Relaxed crystal structures

Tb2NiAsP (P63/mmc), relaxed in r2SCAN:
{"group": "P6_3/mmc", "cell": {"a": 3.994, "c": 14.36}, "sites": [["Tb", "4f", "1/3", "2/3", 0.6198], ["Ni", "2b", 0, 0, 0.25], ["As", "2a", 0, 0, 0], ["P", "2c", "1/3", "2/3", 0.25]]}

TbNi2P2 (I4/mmm), relaxed in r2SCAN:
{"group": "I4/mmm", "cell": {"a": 3.87, "c": 9.31}, "sites": [["Tb", "2a", 0, 0, 0], ["Ni", "4d", 0, 0.5, 0.25], ["P", "4e", 0, 0, 0.3755]]}

TbPd2P2 (I4/mmm), relaxed in r2SCAN:
{"group": "I4/mmm", "cell": {"a": 4.08, "c": 9.891}, "sites": [["Tb", "2a", 0, 0, 0], ["Pd", "4d", 0, 0.5, 0.25], ["P", "4e", 0, 0, 0.3893]]}

TbRu2P2 (I4/mmm), relaxed in r2SCAN:
{"group": "I4/mmm", "cell": {"a": 4.034, "c": 9.578}, "sites": [["Tb", "2a", 0, 0, 0], ["Ru", "4d", 0, 0.5, 0.25], ["P", "4e", 0, 0, 0.3736]]}

Tb2Pd6P (Fm-3m), relaxed in r2SCAN:
{"group": "Fm-3m", "cell": {"a": 8.577}, "sites": [["Tb", "8c", 0.25, 0.25, 0.25], ["Pd", "24e", 0.2676, 0, 0], ["P", "4a", 0, 0, 0]]}

TbPdP (P63/mmc), relaxed in r2SCAN:
{"group": "P6_3/mmc", "cell": {"a": 4.153, "c": 7.572}, "sites": [["Tb", "2a", 0, 0, 0], ["Pd", "2d", "1/3", "2/3", 0.75], ["P", "2c", "1/3", "2/3", 0.25]]}

TbRh2P2 (P4/nmm), relaxed in r2SCAN:
{"group": "P4/nmm", "origin": 2, "cell": {"a": 4.102, "c": 9.456}, "sites": [["Tb", "2c", 0.25, 0.25, 0.758], ["Rh", "2c", 0.25, 0.25, 0.1133], ["Rh", "2b", 0.75, 0.25, 0.5], ["P", "2a", 0.75, 0.25, 0], ["P", "2c", 0.25, 0.25, 0.3604]]}

TbPdCuP2 (I-4m2), relaxed in r2SCAN:
{"group": "I-4m2", "cell": {"a": 3.964, "c": 10.084}, "sites": [["Tb", "2a", 0, 0, 0], ["Cu", "2c", 0, 0.5, 0.25], ["Pd", "2d", 0, 0.5, 0.75], ["P", "4e", 0, 0, 0.3879]]}

TbNiPdP2 (I-4m2), relaxed in r2SCAN:
{"group": "I-4m2", "cell": {"a": 3.979, "c": 9.641}, "sites": [["Tb", "2a", 0, 0, 0], ["Ni", "2c", 0, 0.5, 0.25], ["Pd", "2d", 0, 0.5, 0.75], ["P", "4e", 0, 0, 0.3839]]}

Tb2Pd3CuP4 (C222), relaxed in r2SCAN:
{"group": "C222", "cell": {"a": 5.72, "b": 9.855, "c": 5.726}, "sites": [["Tb", "4k", 0.25, 0.25, 0.2494], ["Cu", "2a", 0, 0, 0], ["Pd", "2b", 0, 0.5, 0], ["Pd", "2c", 0.5, 0, 0.5], ["Pd", "2d", 0, 0, 0.5], ["P", "8l", 0.7558, 0.1381, 0.2431]]}

Tb2Pd4AsP3 (P4mm), relaxed in r2SCAN:
{"group": "P4mm", "cell": {"a": 4.096, "c": 10.125}, "sites": [["Tb", "1a", 0, 0, 0], ["Tb", "1b", 0.5, 0.5, 0.4913], ["Pd", "2c", 0.5, 0, 0.2416], ["Pd", "2c", 0.5, 0, 0.7644], ["P", "1b", 0.5, 0.5, 0.1055], ["P", "1b", 0.5, 0.5, 0.8892], ["P", "1a", 0, 0, 0.3741], ["As", "1a", 0, 0, 0.6049]]}

TbPd2P2 (P4/nmm), relaxed in r2SCAN:
{"group": "P4/nmm", "origin": 2, "cell": {"a": 4.25, "c": 9.404}, "sites": [["Tb", "2c", 0.25, 0.25, 0.7562], ["Pd", "2c", 0.25, 0.25, 0.1174], ["Pd", "2b", 0.75, 0.25, 0.5], ["P", "2a", 0.75, 0.25, 0], ["P", "2c", 0.25, 0.25, 0.3666]]}

TbPd2P2 (P-3m1), relaxed in r2SCAN:
{"group": "P-3m1", "cell": {"a": 4.013, "c": 6.416}, "sites": [["Tb", "1a", 0, 0, 0], ["Pd", "2d", "1/3", "2/3", 0.6347], ["P", "2d", "1/3", "2/3", 0.2591]]}
